Relaxed structures: amorphous Hf85Si8Zr7 oxide

A learned potential made each cell by melting and quenching, and DFT then relaxed it at 0 K.

A cell of the glass, with its volume free (Hf28O66Si3Zr2), relaxed in r2SCAN+rVV10:
99
Lattice="10.7384 0 0 0 10.7384 0 0 0 10.7384" pbc="T T T"
O 3.66 7.659 0.031
O 7.264 0.218 0.105
O 1.488 5.603 0.072
O 9.289 8.433 0.136
O 2.082 0.792 0.165
O 0.37 3.26 0.599
O 7.6 3.543 0.79
O 8.178 6.317 1.201
Hf 1.906 7.378 1.212
Hf 8.065 1.621 1.315
O 4.6 10.135 1.363
Hf 3.491 1.205 1.541
Hf 4.325 4.624 1.453
Hf 5.097 7.979 1.548
O 2.963 3.143 1.573
O 10.006 1.223 1.925
Hf 1.094 4.441 1.914
O 0.568 8.809 1.874
O 5.681 6.068 2.046
Hf 9.47 7.715 1.963
O 2.821 5.684 2.171
O 0.255 6.389 2.167
Hf 7.383 4.841 2.402
O 5.618 3.533 2.599
O 3.314 8.226 2.636
O 8.91 9.655 2.647
O 2.051 0.322 2.796
O 6.574 8.566 2.756
O 6.882 0.495 2.888
O 9.841 4.385 2.91
Hf 0.116 10.348 3.008
O 7.98 2.66 3.232
Si 7.437 9.763 3.378
O 4.141 1.396 3.617
O 1.191 2.963 3.551
Hf 9.943 2.546 3.902
Hf 3.132 9.734 3.935
Hf 6.074 2.083 4.011
O 9.314 7.59 4.172
O 7.704 5.317 4.311
O 10.207 0.626 4.62
Hf 9.928 5.69 4.573
O 1.263 9.372 4.565
Hf 2.545 2.234 4.865
O 1.084 5.914 4.943
O 7.622 9.631 4.974
O 4.788 9.122 5.103
O 6.284 3.487 5.434
O 9.858 3.712 5.474
O 3.996 6.573 5.492
O 3.182 3.855 5.587
O 2.928 0.165 5.706
O 5.902 0.954 5.729
Si 4.961 7.72 5.979
Hf 8.499 8.214 6.04
O 1.071 1.845 6.177
O 6.508 7.228 6.207
Hf 0.803 10.508 6.248
Hf 7.165 5.17 6.313
Hf 2.407 5.584 6.322
O 8.946 6.212 6.363
O 10.134 9.102 6.702
Hf 4.678 10.451 6.91
Zr 6.093 2.417 7.215
O 8.02 3.655 7.347
O 9.285 1.181 7.405
Zr 10.345 2.944 7.35
O 1.105 4.441 7.419
O 4.46 8.399 7.393
O 4.179 1.64 7.493
O 5.423 4.365 7.698
O 1.43 7.064 7.769
O 1.552 9.675 7.909
O 6.284 10.649 8.2
O 3.553 6.063 8.36
O 8.281 8.866 8.389
O 0.992 1.936 8.781
Hf 10.543 8.728 8.817
Hf 8.254 0.369 8.905
Si 4.34 4.743 8.893
Hf 2.925 8.11 8.853
O 3.805 10.201 8.949
O 6.902 2.202 9.021
O 9.913 4.101 9.049
Hf 0.608 5.578 9.037
O 7.363 5.705 9.019
Hf 2.989 1.618 9.126
O 3.245 3.559 9.076
O 9.814 6.811 9.066
Hf 7.972 3.868 9.493
O 10.108 10.515 9.628
Hf 7.889 7.425 9.877
O 1.304 8.204 10.118
O 8.986 1.93 10.219
Hf 5.438 10.374 10.228
O 5.02 4.87 10.353
O 4.56 1.503 10.549
O 6.176 8.417 10.547
Hf 0.211 1.472 10.563

A cell of the glass, with its volume free (Hf28O66Si2Zr3), relaxed in r2SCAN+rVV10:
99
Lattice="10.5653 0 0 0 10.5653 0 0 0 10.5653" pbc="T T T"
Hf 0.829 7.139 0.1
Hf 5.288 10.342 0.059
O 5.208 6.745 0.219
Hf 1.549 2.984 0.313
Hf 3.555 5.468 0.476
O 0.765 9.185 0.492
O 3.565 3.363 0.734
Hf 8.06 7.5 0.74
Hf 8.091 2.674 0.822
O 3.945 8.995 0.962
O 1.755 0.864 1.151
O 10.222 2.455 1.295
O 9.839 6.985 1.345
O 6.55 9.082 1.283
O 6.376 3.404 1.413
O 2.165 6.604 1.489
O 4.524 0.802 1.664
O 8.267 0.93 1.764
Zr 10.351 0.34 1.989
O 1.549 4.058 2.126
Hf 5.062 7.665 2.098
Hf 4.801 2.691 2.263
O 8.709 4.278 2.319
O 7.015 6.507 2.273
Hf 2.912 10.059 2.347
O 4.292 5.669 2.405
O 9.019 9.257 2.473
Hf 10.527 3.382 3.209
Si 7.779 5.367 3.18
O 1.001 9.66 3.178
Hf 7.25 10.183 3.167
Hf 2.267 5.7 3.346
O 3.346 8.218 3.258
O 0.509 1.505 3.61
O 5.671 8.967 3.611
O 6.076 1.508 3.752
O 3.273 0.629 3.987
O 4.05 3.433 3.972
O 0.73 6.793 3.976
Hf 9.992 8.23 3.966
O 6.76 4.439 4.097
O 8.676 6.318 4.201
O 8.546 0.986 4.328
O 1.143 4.383 4.535
O 9.308 3.711 4.831
O 8.043 9.013 4.817
O 3.456 6.244 4.858
Hf 7.566 2.704 5.091
Hf 4.855 4.859 5.148
Hf 4.264 8.189 5.094
Hf 1.516 0.446 5.159
O 5.903 6.79 5.209
Hf 4.76 1.315 5.39
O 10.56 9.593 5.453
Hf 10.355 5.423 5.694
O 2.431 9.222 5.798
O 4.987 9.967 5.904
O 9.798 7.432 6.014
O 5.677 3.13 6.059
Hf 8.809 10.543 6.065
O 7.001 0.977 6.249
Hf 7.642 7.242 6.161
O 10.523 1.302 6.422
O 2.933 1.218 6.482
O 1.509 6.321 6.559
O 3.522 4.426 6.692
O 8.49 5.52 6.76
Zr 0.953 8.193 7.025
O 8.242 2.986 7.097
O 4.079 7.86 7.125
O 0.237 4.265 7.433
O 8.035 8.909 7.399
Hf 3.913 9.98 7.659
O 5.02 1.287 7.772
O 6.431 6.416 7.811
Hf 10.109 2.494 7.961
Hf 4.121 3.189 8.067
Hf 6.915 1.792 8.222
O 8.636 0.599 8.258
Hf 1.917 5.291 8.277
O 10.432 9.53 8.32
O 2.225 9.181 8.356
Hf 7.681 4.879 8.477
O 6.102 3.609 8.683
O 0.426 6.892 8.711
Si 8.859 9.561 8.66
O 2.282 3.144 8.834
Hf 4.805 7.097 8.792
O 4.039 5.035 9.037
O 5.314 9.119 8.986
O 0.431 1.586 9.541
O 8.657 3.189 9.496
O 3.51 0.399 9.593
O 2.798 6.909 9.579
Zr 1.518 10.451 9.718
O 8.026 6.036 10.01
O 8.49 9.04 10.084
O 6.682 1.217 10.168
O 1.285 4.924 10.268

A cell of the glass, with its volume free (Hf28O66Si3Zr2), relaxed in r2SCAN+rVV10:
99
Lattice="10.719 0 0 0 10.719 0 0 0 10.719" pbc="T T T"
Hf 2.601 7.753 0.134
O 4.566 8.295 0.056
O 3.361 5.763 0.274
O 7.004 7.97 0.329
O 5.51 3.215 0.422
O 9.312 7.241 0.485
O 0.541 1.711 0.667
O 0.999 6.537 0.84
O 8.915 4.798 0.962
O 3.003 3.279 1.066
O 7.247 10.304 1.073
O 9.943 9.608 1.288
Hf 7.569 6.395 1.439
Si 1.696 2.482 1.529
Hf 5.552 9.229 1.535
O 7.505 2.694 1.691
Hf 9.566 2.977 1.742
O 0.778 3.776 2.053
Hf 2.45 5.261 2.147
Hf 10.502 7.786 2.109
O 5.309 0.837 2.234
O 1.443 9.038 2.271
Zr 5.531 3.215 2.46
O 9.427 1.135 2.618
O 1.96 1.294 2.621
O 3.388 7.063 2.57
Hf 7.421 0.808 2.674
O 4.414 4.887 2.688
O 6.308 7.73 2.679
O 6.828 5.03 2.924
O 4.044 9.434 2.884
O 8.852 6.839 3.047
Hf 0.294 10.648 3.112
O 1.003 6.716 3.419
Hf 3.722 0.584 3.574
O 9.314 3.625 3.775
O 4.047 2.611 3.852
Hf 5.117 6.441 3.867
O 9.985 9.058 3.857
O 6.727 2.202 4.048
Hf 2.488 8.297 3.956
O 7.244 10.083 4.053
O 2.251 4.697 4.163
Hf 8.242 5.22 4.43
Hf 8.125 8.359 4.459
O 1.999 10.276 4.566
O 0.071 1.209 4.848
O 6.922 6.726 4.954
O 4.05 7.635 5.131
O 4.546 0.393 5.314
Hf 0.889 5.85 5.262
Hf 3.446 3.661 5.464
O 4.912 5.148 5.462
O 9.573 6.434 5.524
Hf 9.587 2.59 5.651
Hf 6.138 1.428 5.813
O 1.6 7.667 5.807
O 0.089 4.162 5.995
O 7.851 4.184 6.118
O 8.212 1.258 6.349
Hf 1.35 0.468 6.422
O 2.161 2.416 6.369
O 8.318 8.549 6.399
O 5.148 2.95 6.532
O 2.401 5.319 6.671
O 10.415 10.331 6.947
Hf 6.104 4.807 7.092
Hf 3.114 7.394 7.182
O 6.36 10.648 7.187
O 2.503 9.617 7.42
Hf 8.555 10.204 7.49
O 10.462 2.335 7.583
Hf 9.001 6.765 7.551
Hf 1.205 3.937 7.794
O 7.011 6.562 7.789
O 4.832 8.406 7.884
O 0.115 5.896 8.155
Si 5.466 9.871 8.263
O 4.663 5.842 8.394
O 1.632 0.89 8.648
O 2.936 3.58 8.725
O 6.212 3.68 8.742
O 9.185 8.303 8.773
Si 2.671 10.366 8.894
O 4.29 0.042 8.953
O 2.358 7.293 8.985
O 6.738 9.326 9.143
O 8.611 5.228 9.158
O 9.153 0.124 9.367
Hf 5.915 7.263 9.368
Hf 10.504 1.629 9.478
O 0.438 3.785 9.722
Zr 4.231 4.307 9.932
Hf 10.327 5.562 10.114
Hf 7.376 3.772 10.336
O 2.228 9.642 10.251
O 8.957 2.517 10.41
Hf 8.608 9.217 10.563
O 6.329 5.614 10.685

A cell of the glass, with its volume free (Hf28O66Si3Zr2), relaxed in r2SCAN+rVV10:
99
Lattice="10.7558 0 0 0 10.7558 0 0 0 10.7558" pbc="T T T"
Hf 2.852 0.796 0.003
Si 8.034 4.854 0.025
O 6.6 4.108 0.348
O 4.475 10.348 0.384
O 4.492 2.295 0.549
O 6.954 9.68 0.521
O 1.578 10.005 0.593
Hf 2.831 4.12 0.814
O 8.33 6.221 0.898
O 0.147 7.236 0.924
O 9.831 0.624 1.08
Hf 2.012 8.039 1.112
O 6.731 1.2 1.509
O 3.925 7.902 1.606
O 8.895 8.723 1.813
Zr 5.362 9.267 1.877
O 2.394 1.258 1.979
Hf 5.964 3.057 2.007
O 2.374 6.011 2.01
O 4.529 4.49 2.133
Hf 8.239 10.706 2.281
O 6.155 7.333 2.354
Zr 0.907 10.733 2.5
O 7.762 3.619 2.631
Hf 9.659 7.046 2.653
O 10.23 4.871 2.842
Hf 4.397 6.297 2.925
O 2.166 3.537 2.962
O 1.835 9.005 3.006
O 4.391 10.525 3.302
O 6.789 9.598 3.354
Si 8.788 4.427 3.531
O 9.931 10.578 3.527
O 5.107 2.243 3.708
Hf 1.429 5.276 3.719
O 8.232 5.981 3.728
Hf 3.099 2.024 3.851
O 7.857 0.922 4.1
O 0.32 6.979 4.133
Hf 6.919 7.557 4.227
O 1.866 0.499 4.378
O 5.723 5.833 4.467
O 4.627 8.123 4.525
O 8.906 8.257 4.456
Hf 5.928 0.519 4.583
O 3.193 5.836 4.577
Hf 3.083 9.52 4.674
O 9.048 3.617 4.906
Hf 8.884 10.208 5.299
O 1.005 4.46 5.525
O 3.24 2.696 5.831
O 6.915 9.975 5.847
O 4.228 0.125 5.899
O 2.079 8.326 5.912
Hf 10.507 7.755 6.044
O 0.025 9.817 6.005
Hf 4.636 6.508 6.094
O 6.295 1.85 6.327
O 6.618 7.409 6.265
Hf 10.052 4.017 6.524
O 9.388 5.893 6.553
O 9.149 0.716 6.927
O 8.811 8.425 7.035
Hf 2.347 4.141 7.068
Hf 4.511 1.705 7.313
O 0.863 2.443 7.322
O 3.023 6.005 7.281
Hf 0.425 0.478 7.441
O 4.441 8.285 7.414
O 5.805 5.488 7.505
Hf 6.26 9.083 7.514
Hf 7.878 6.565 7.756
O 0.648 7.336 7.798
Hf 7.677 1.743 7.854
Hf 2.466 8.222 7.912
O 9.052 3.198 8.05
O 3.891 3.482 8.141
O 1.85 10.113 8.193
O 0.607 4.727 8.265
O 6.32 0.086 8.397
O 6.079 2.519 8.916
O 6.954 7.98 9.04
O 3.97 0.888 9.052
Hf 5.44 4.446 9.217
O 7.469 5.226 9.27
O 9.312 6.878 9.32
O 10.635 1.112 9.365
Hf 0.127 3.257 9.613
Hf 0.451 6.434 9.653
O 8.099 1.093 9.84
O 2.15 7.584 9.884
O 9.499 9.555 9.89
Si 9.497 0.355 10.259
Hf 5.907 0.836 10.338
O 3.955 5.106 10.324
O 1.893 2.557 10.402
Hf 8.3 8.148 10.641
O 9.324 3.887 10.674
O 1.065 4.809 10.717

A cell of the glass, with its volume free (Hf28O66Si2Zr3), relaxed in r2SCAN+rVV10:
99
Lattice="10.6643 0 0 0 10.6643 0 0 0 10.6643" pbc="T T T"
O 5.371 2.373 0.035
Hf 1.323 8.407 0.063
Hf 3.443 6.027 0.414
Hf 9.06 10.402 0.364
O 2.848 1.2 0.499
O 3.079 4.023 0.463
Hf 7.341 2.754 0.732
O 9.074 3.855 0.771
O 3.32 8.429 0.798
O 10.033 8.614 0.781
Hf 6.045 8.954 0.858
Si 1.456 0.615 1.057
O 7.007 7.096 1.162
O 1.502 6.765 1.279
O 0.85 2.054 1.544
O 6.531 4.635 1.455
O 8.928 1.512 1.712
Hf 8.976 7.134 1.658
Zr 4.501 1.765 1.791
O 7.714 9.82 1.807
O 1.553 9.894 1.927
O 4.836 10.425 1.875
O 10 5.578 2.239
O 4.126 6.071 2.232
O 6.442 1.823 2.3
Hf 10.157 3.415 2.357
O 1.362 4.288 2.656
O 5.512 8.149 2.723
Hf 3.677 8.974 2.752
Hf 5.991 6.12 2.905
O 3.706 3.009 3.237
Hf 0.978 6.294 3.247
O 7.926 6.736 3.433
O 10.311 8.135 3.381
Zr 8.038 0.619 3.466
Si 2.428 3.789 3.825
O 2.926 10.633 3.8
O 10.052 0.296 3.87
O 2.194 7.882 3.86
Hf 0.905 9.774 3.926
O 9.346 3.495 4.059
O 2.543 5.34 4.449
O 7.788 9.486 4.629
O 7.429 1.964 4.708
O 1.5 2.929 4.822
O 5.216 5.906 4.861
Hf 8.941 7.72 4.916
O 4.334 8.638 4.929
O 10.293 6.061 4.969
O 5.593 0.374 5.455
Hf 3.375 6.922 5.505
Hf 3.582 10.655 5.748
Hf 9.433 4.39 5.791
Hf 6.195 9.064 5.822
O 1.599 9.852 5.813
O 7.241 7.243 5.905
O 7.515 4.25 6.214
O 3.399 1.818 6.31
Hf 6.321 2.247 6.287
O 9.733 8.379 6.707
Hf 1.658 2.644 6.807
O 10.194 2.903 6.838
Hf 6.116 5.694 6.761
O 1.898 7.505 6.834
O 1.92 4.618 7.096
O 5.201 3.886 7.166
O 4.538 6.973 7.237
O 7.778 1.304 7.303
O 4.516 9.612 7.289
O 0.768 0.8 7.527
O 7.166 9.227 7.571
Hf 0.731 9.375 7.608
O 9.808 5.548 7.733
O 5.433 1.545 8.123
Hf 1.146 6.097 8.11
Zr 9.597 1.376 8.164
O 7.138 6.521 8.379
Hf 8.663 7.978 8.524
O 9.553 10.037 8.698
Hf 6.608 0.077 8.754
O 2.599 2.654 8.762
Hf 4.016 8.432 8.851
Hf 4.54 3.148 8.984
O 0.118 7.809 9.016
O 2.221 9.396 9.022
O 2.551 6.924 9.44
O 10.305 2.659 9.512
O 7.426 3.961 9.531
Hf 9.399 4.566 9.513
O 4.833 5.024 9.663
O 0.787 4.889 9.835
O 5.174 9.864 9.856
O 7.894 1.133 9.984
O 7.67 9.088 10.056
Hf 6.607 5.8 10.259
O 8.819 6.378 10.297
O 5.155 7.332 10.273
Hf 1.566 3.08 10.393
O 0.437 0.091 10.587

A cell of the glass, with its volume free (Hf28O66Si3Zr2), relaxed in r2SCAN+rVV10:
99
Lattice="10.7245 0 0 0 10.7245 0 0 0 10.7245" pbc="T T T"
Hf 5.266 1.518 0.015
O 5.728 3.359 0.437
O 3.002 5.809 0.359
O 0.594 4.699 0.61
O 5.777 5.907 1.133
O 8.613 2.831 1.156
Hf 1.652 9.364 1.241
O 8.928 6.727 1.292
O 1.657 0.783 1.502
O 0.879 7.403 1.478
Hf 7.05 4.24 1.573
O 3.451 8.598 1.625
O 8.846 10.527 1.691
O 4.618 1.026 1.841
Hf 4.956 9.756 1.89
Hf 1.987 5.631 2.058
O 6.399 8.402 2.09
Si 10.185 6.997 2.23
Hf 8.451 1.561 2.764
O 6.611 2.567 2.856
Hf 5.576 6.756 3.039
O 6.884 0.129 3.109
O 10.434 2.081 3.106
O 0.066 5.788 3.123
O 9.828 8.267 3.147
O 1.271 9.694 3.247
O 8.562 4.146 3.333
O 3.422 6.484 3.275
Hf 7.925 9.079 3.304
O 1.961 4.101 3.368
O 6.11 4.911 3.373
Hf 1.366 0.997 3.592
Hf 5.24 1.274 3.894
O 7.485 7.1 3.887
O 3.194 1.629 4.02
Hf 10.476 3.946 4.027
O 4.608 9.971 3.969
O 9.339 10.398 4.457
Hf 7.065 3.77 4.746
O 8.158 2.019 4.789
Hf 0.129 8.952 4.851
O 5.123 3.042 5.035
O 5.192 7.473 4.989
Hf 3.055 3.429 5.075
O 1.026 2.744 5.225
Hf 3.198 6.976 5.271
O 7.299 9.24 5.265
O 1.215 7.347 5.471
O 1.175 10.722 5.479
O 5.992 0.613 5.729
O 9.474 7.572 5.738
O 9.724 4.178 5.842
Zr 8.083 0.415 5.946
O 3.445 5.196 5.892
Hf 7.542 7.161 5.945
Hf 5.215 9.42 5.971
O 7.039 5.168 6.182
O 3.333 8.671 6.433
Si 0.572 0.062 7.005
O 2.734 2.796 6.992
O 10.162 1.221 7.084
O 10.64 9.288 7.051
Hf 0.319 3.289 7.164
O 6.362 8.136 7.238
O 7.471 2.537 7.324
Hf 0.005 7.04 7.355
O 0.876 5.229 7.453
O 8.623 6.413 7.841
O 7.462 10.674 7.904
O 4.782 9.971 7.981
Hf 7.688 4.536 8.056
O 1.703 0.19 8.161
Si 6.987 1.433 8.413
Hf 4.016 3.255 8.389
O 9.464 3.641 8.477
O 1.78 7.475 8.455
Hf 3.01 9.073 8.494
O 5.402 1.723 8.601
O 5.765 4.489 8.681
O 3.402 5.079 8.799
Hf 6.184 8.913 9.101
O 1.136 3.327 9.224
Hf 1.548 5.457 9.525
O 10.494 6.557 9.463
O 4.36 7.859 9.464
O 6.639 6.948 9.597
O 8.243 8.917 9.821
O 7.489 1.391 9.966
O 3.421 2.179 10.036
Hf 4.892 5.962 10.017
Hf 8.61 6.896 10.035
Zr 1.621 1.116 10.161
O 10.319 1.546 10.24
O 8.154 4.827 10.272
O 2.754 10.101 10.301
Hf 9.889 3.526 10.44
Hf 9.111 10.62 10.507
O 0.194 9.803 10.574
O 5.732 10.191 10.718
